Relaxed crystal structures

NaTbS2 (R-3m), relaxed in r2SCAN:
{"group": "R-3m", "cell": {"a": 3.99, "c": 19.863}, "sites": [["Na", "3a", 0, 0, 0], ["Tb", "3b", 0, 0, 0.5], ["S", "6c", 0, 0, 0.2431]]}

Tb2CdS4 (Fd-3m), relaxed in r2SCAN:
{"group": "Fd-3m", "origin": 2, "cell": {"a": 11.281}, "sites": [["Cd", "8a", 0.125, 0.125, 0.125], ["Tb", "16d", 0.5, 0.5, 0.5], ["S", "32e", 0.2566, 0.2566, 0.2566]]}

NaTbS2 (Fd-3m), relaxed in r2SCAN:
{"group": "Fd-3m", "origin": 2, "cell": {"a": 11.334}, "sites": [["Na", "16c", 0, 0, 0], ["Tb", "16d", 0.5, 0.5, 0.5], ["S", "32e", 0.2566, 0.2566, 0.2566]]}

KTbS2 (R-3m), relaxed in B3LYP:
{"group": "R-3m", "cell": {"a": 4.109, "c": 22.233}, "sites": [["K", "3a", 0, 0, 0], ["Tb", "3b", 0, 0, 0.5], ["S", "6c", 0, 0, 0.234]]}

Tb2ZnS4 (Pnma), relaxed in r2SCAN:
{"group": "Pnma", "cell": {"a": 13.553, "b": 7.927, "c": 6.319}, "sites": [["Tb", "4a", 0, 0, 0], ["Tb", "4c", 0.2667, 0.25, -0.0069], ["Zn", "4c", 0.092, 0.25, 0.4107], ["S", "4c", 0.0902, 0.25, 0.7721], ["S", "4c", 0.4316, 0.25, 0.241], ["S", "8d", 0.1682, 0.0167, 0.2461]]}

Tb2CdS4 (Pnma), relaxed in r2SCAN:
{"group": "Pnma", "cell": {"a": 13.586, "b": 7.948, "c": 6.588}, "sites": [["Tb", "4a", 0, 0, 0], ["Tb", "4c", 0.2687, 0.25, -0.0059], ["Cd", "4c", 0.0985, 0.25, 0.4201], ["S", "4c", 0.0904, 0.25, 0.7924], ["S", "4c", 0.4266, 0.25, 0.2513], ["S", "8d", 0.1724, 0.0019, 0.2275]]}

BaTb2S4 (Pnma), relaxed in r2SCAN:
{"group": "Pnma", "cell": {"a": 12.303, "b": 4.059, "c": 14.585}, "sites": [["Ba", "4c", 0.2425, 0.25, 0.6613], ["Tb", "4c", 0.0789, 0.25, 0.3981], ["Tb", "4c", 0.568, 0.25, 0.6086], ["S", "4c", 0.0812, 0.25, 0.0773], ["S", "4c", 0.2926, 0.25, 0.3352], ["S", "4c", 0.3752, 0.25, 0.0235], ["S", "4c", 0.4778, 0.25, 0.783]]}
